Relaxed point defects in TiN4Be5 (Pmma)

Each is one defect in a periodic cell, named by the atoms that it adds and removes. Nearby atoms may have rearranged, and its site needn't be the most stable one. Unless it was free, the lattice is the bulk crystal's, which may come from another functional.

One N vacancy (Be120N95Ti24, net moment 1 μB), relaxed in r2SCAN:
239
Lattice="0 8.5651 -5.0454 0 -8.5651 -5.0454 -19.9173 0 0" pbc="T T T"
N -18.651 0.009 -9.373
N -11.187 0.002 -9.38
Be -16.791 -0.004 -9.27
Be -13.093 0.007 -9.315
Ti -4.978 0 -9.196
Be -9.529 0.002 -9.087
Be -0.418 0.005 -9.089
Ti -14.942 -1.408 -8.444
N -8.69 -1.427 -8.425
Be -6.921 -1.427 -8.364
Be -3.034 -1.426 -8.365
N -1.258 -1.424 -8.427
Ti -14.945 1.428 -8.395
N -8.69 1.428 -8.425
Be -6.921 1.428 -8.364
Be -3.033 1.428 -8.365
N -1.254 1.428 -8.427
Be -11.592 -2.858 -7.725
Be -18.283 -2.846 -7.729
Be -18.273 0.002 -7.707
Be -11.597 -0.002 -7.729
Be -18.273 2.853 -7.707
Be -11.597 2.857 -7.729
N -13.422 -2.856 -7.634
N -16.465 -2.849 -7.638
N -16.463 -0.002 -7.608
N -13.413 -0.008 -7.635
N -16.463 2.857 -7.608
N -13.413 2.863 -7.635
N -6.495 -2.855 -7.501
N -3.457 -2.853 -7.501
N -6.495 0 -7.501
N -3.455 0.001 -7.502
N -6.495 2.855 -7.501
N -3.455 2.854 -7.502
Be -8.325 -2.855 -7.409
Be -1.632 -2.855 -7.409
Be -8.325 0 -7.41
Be -1.629 -0.001 -7.41
Be -8.325 2.855 -7.41
Be -1.629 2.856 -7.41
Be -16.882 -4.278 -6.777
Be -12.998 -4.286 -6.766
Be -16.88 -1.432 -6.762
Be -12.994 -1.431 -6.773
Be -16.883 1.428 -6.754
Be -12.996 1.428 -6.774
Be -16.88 4.287 -6.762
Be -12.994 4.286 -6.773
N -18.654 -4.283 -6.714
N -11.226 -4.284 -6.709
Ti -4.978 -4.282 -6.693
N -18.656 -1.428 -6.707
N -11.222 -1.431 -6.71
Ti -4.977 -1.427 -6.692
N -18.655 1.428 -6.703
N -11.223 1.428 -6.712
Ti -4.977 1.428 -6.692
N -18.656 4.283 -6.707
N -11.222 4.286 -6.71
Ti -4.977 4.283 -6.692
Be -19.483 -5.693 -6.068
Be -10.39 -0.001 -6.051
Be -10.39 2.856 -6.051
Ti -14.962 -5.718 -5.978
Be -10.392 -5.71 -6.045
Be -19.487 -2.856 -6.047
Be -10.39 -2.857 -6.046
Be -19.488 -0.001 -6.042
Be -19.488 2.856 -6.042
Be -19.487 5.711 -6.047
Be -10.39 5.712 -6.046
Ti -14.939 -2.862 -5.939
Ti -14.937 -0.002 -5.935
Ti -14.937 2.857 -5.935
Ti -14.939 5.717 -5.939
N -8.726 -5.71 -5.759
Be -6.84 -5.71 -5.829
Be -3.126 -5.71 -5.829
N -1.214 -5.711 -5.757
N -8.725 -2.856 -5.758
Be -6.84 -2.855 -5.829
Be -3.117 -2.856 -5.829
N -1.23 -2.856 -5.758
N -8.726 0 -5.759
Be -6.84 0 -5.83
Be -3.116 0 -5.829
N -1.232 0 -5.757
N -8.726 2.855 -5.759
Be -6.84 2.855 -5.83
Be -3.116 2.855 -5.829
N -1.232 2.855 -5.757
N -8.725 5.711 -5.758
Be -6.84 5.71 -5.829
Be -3.117 5.711 -5.829
N -1.23 5.711 -5.758
Be -18.244 -7.138 -5.051
N -13.482 -7.138 -5.098
N -16.42 -4.296 -5.102
N -13.464 -4.283 -5.087
N -16.415 -1.435 -5.091
N -13.464 -1.431 -5.089
N -16.418 1.428 -5.084
N -13.46 1.428 -5.09
N -16.415 4.29 -5.091
N -13.464 4.286 -5.089
N -13.464 7.138 -5.087
N -16.42 7.151 -5.102
Be -11.685 -7.138 -5.046
Be -8.237 -7.138 -5.046
N -6.45 -7.138 -5
N -3.498 -7.138 -5
Be -1.715 -7.138 -5.048
Be -18.183 -4.286 -5.048
Be -11.684 -4.284 -5.04
Be -8.237 -4.283 -5.046
N -6.45 -4.283 -5
N -3.501 -4.284 -5
Be -1.718 -4.285 -5.046
Be -18.197 -1.433 -5.042
Be -11.679 -1.43 -5.044
Be -8.237 -1.428 -5.046
N -6.45 -1.428 -5
N -3.504 -1.428 -5
Be -1.722 -1.429 -5.046
Be -18.198 1.428 -5.037
Be -11.679 1.428 -5.047
Be -8.237 1.428 -5.046
N -6.45 1.428 -5
N -3.503 1.428 -4.998
Be -1.721 1.428 -5.045
Be -18.197 4.288 -5.042
Be -11.679 4.285 -5.044
Be -8.237 4.283 -5.046
N -6.45 4.283 -5
N -3.504 4.283 -5
Be -1.722 4.284 -5.046
Be -18.183 7.141 -5.048
Be -11.684 7.139 -5.04
Be -8.237 7.138 -5.046
N -6.45 7.138 -5
N -3.501 7.139 -5
Be -1.718 7.14 -5.046
N -18.651 -5.719 -4.327
Be -13.093 -5.717 -4.27
N -11.187 -5.712 -4.334
N -18.689 -2.863 -4.334
Be -16.794 -2.862 -4.263
Be -13.081 -2.859 -4.258
N -11.186 -2.856 -4.33
N -18.692 -0.003 -4.331
Be -16.795 -0.005 -4.271
Be -13.073 -0.001 -4.263
N -11.187 -0.001 -4.333
N -18.692 2.858 -4.331
Be -16.795 2.86 -4.271
Be -13.073 2.856 -4.263
N -11.187 2.856 -4.333
N -18.689 5.718 -4.334
Be -16.794 5.717 -4.263
Be -13.081 5.714 -4.258
N -11.186 5.711 -4.33
Be -16.791 -5.707 -4.225
Ti -4.978 -5.71 -4.151
Ti -4.977 -2.855 -4.152
Ti -4.978 0 -4.152
Ti -4.978 2.855 -4.152
Ti -4.977 5.71 -4.152
Be -9.529 -5.712 -4.042
Be -0.418 -5.715 -4.044
Be -9.528 -2.856 -4.041
Be -0.43 -2.857 -4.043
Be -9.529 0 -4.043
Be -0.433 -0.003 -4.042
Be -9.529 2.855 -4.043
Be -0.433 2.858 -4.042
Be -9.528 5.711 -4.041
Be -0.43 5.712 -4.043
Ti -14.942 -4.302 -3.398
N -8.69 -4.283 -3.38
N -1.258 -4.286 -3.381
Ti -14.941 -1.429 -3.405
N -8.691 -1.428 -3.38
N -1.265 -1.429 -3.38
Ti -14.934 1.428 -3.406
N -8.691 1.428 -3.38
N -1.262 1.428 -3.377
Ti -14.941 4.284 -3.405
N -8.691 4.283 -3.38
N -1.265 4.284 -3.38
Be -6.921 -4.283 -3.319
Be -3.034 -4.284 -3.319
Be -6.921 -1.427 -3.319
Be -3.036 -1.429 -3.319
Be -6.922 1.428 -3.319
Be -3.036 1.428 -3.317
Be -6.921 4.283 -3.319
Be -3.036 4.284 -3.319
Be -18.283 -2.864 -2.684
Be -11.592 -2.852 -2.679
Be -18.273 -0.014 -2.69
Be -11.593 0 -2.681
Be -18.273 2.869 -2.69
Be -11.593 2.855 -2.681
N -16.465 -2.861 -2.593
N -13.422 -2.854 -2.588
N -16.464 -0.012 -2.605
N -13.419 -0.001 -2.593
N -16.464 2.867 -2.605
N -13.419 2.856 -2.593
N -6.495 -2.855 -2.455
N -3.457 -2.857 -2.456
N -6.496 0 -2.455
N -3.455 0 -2.453
N -6.496 2.855 -2.455
N -3.455 2.855 -2.453
Be -8.325 -2.855 -2.364
Be -1.632 -2.855 -2.364
Be -8.326 0 -2.364
Be -1.634 -0.001 -2.363
Be -8.326 2.855 -2.364
Be -1.634 2.856 -2.363
Be -16.868 1.428 -1.799
N -18.654 -1.427 -1.668
Be -16.882 -1.432 -1.732
Be -12.998 -1.424 -1.721
N -11.226 -1.427 -1.664
N -18.623 1.428 -1.653
Be -12.996 1.428 -1.724
N -11.225 1.428 -1.666
Ti -4.978 -1.428 -1.647
Ti -4.979 1.428 -1.647
Be -19.483 -0.017 -1.023
Be -10.392 0 -0.999
Ti -14.962 0.008 -0.933
Be -6.84 0 -0.784
Be -3.126 0 -0.783
N -8.726 0 -0.713
N -1.214 0.001 -0.712
